Relaxed surfaces of CuTa2 (P4/nmm)

Miller indices refer to the conventional cell with roughly a = 3.2 Å, c = 9.3 Å. A slab's termination, or an adsorbate's site, needn't be the most stable one. Unless it was free, the lattice is the bulk crystal's, which may come from another functional.

A (001) slab (2 Cu and 4 Ta atoms), relaxed in RPBE:
6
Lattice="3.2946 0 0 0 3.2946 0 0 0 22.8287" pbc="T T F"
Cu 2.471 2.471 7.48
Ta 0.824 0.824 8.908
Ta 2.471 2.471 10.58
Ta 0.824 0.824 12.249
Ta 2.471 2.471 13.921
Cu 0.824 0.824 15.349

A (001) slab with O added as an adsorbate (8 Cu, 1 O and 16 Ta atoms), relaxed in RPBE with the first 12 atoms held:
25
Lattice="6.5892 0 0 0 6.5892 0 0 0 22.8287" pbc="T T F"
Cu 2.471 2.471 6.23
Cu 5.766 2.471 6.23
Cu 2.471 5.766 6.23
Cu 5.766 5.766 6.23
Ta 0.824 0.824 7.658
Ta 4.118 0.824 7.658
Ta 0.824 4.118 7.658
Ta 4.118 4.118 7.658
Ta 2.471 2.471 9.33
Ta 5.766 2.471 9.33
Ta 2.471 5.766 9.33
Ta 5.766 5.766 9.33
Ta 0.832 0.824 10.995
Ta 4.11 0.824 10.995
Ta 0.849 4.118 11.003
Ta 4.093 4.118 11.003
Ta 5.766 2.487 12.595
Ta 5.766 5.749 12.595
Ta 2.471 2.315 12.86
Ta 2.471 5.921 12.86
Cu 0.815 4.118 14.015
Cu 4.126 4.118 14.015
Cu 0.413 0.824 14.274
O 2.471 0.824 14.259
Cu 4.529 0.824 14.274

A (001) slab (8 Cu and 16 Ta atoms), relaxed in RPBE with the first 12 atoms held:
24
Lattice="6.5892 0 0 0 6.5892 0 0 0 22.8287" pbc="T T F"
Cu 2.471 2.471 6.23
Cu 5.766 2.471 6.23
Cu 2.471 5.766 6.23
Cu 5.766 5.766 6.23
Ta 0.824 0.824 7.658
Ta 4.118 0.824 7.658
Ta 0.824 4.118 7.658
Ta 4.118 4.118 7.658
Ta 2.471 2.471 9.33
Ta 5.766 2.471 9.33
Ta 2.471 5.766 9.33
Ta 5.766 5.766 9.33
Ta 0.823 0.824 11.003
Ta 4.118 0.824 11.003
Ta 0.824 4.118 11.003
Ta 4.118 4.118 11.003
Ta 2.471 2.474 12.678
Ta 5.766 2.476 12.678
Ta 2.471 5.762 12.678
Ta 5.766 5.761 12.678
Cu 0.827 0.824 14.106
Cu 4.115 0.824 14.106
Cu 0.823 4.118 14.111
Cu 4.119 4.118 14.111
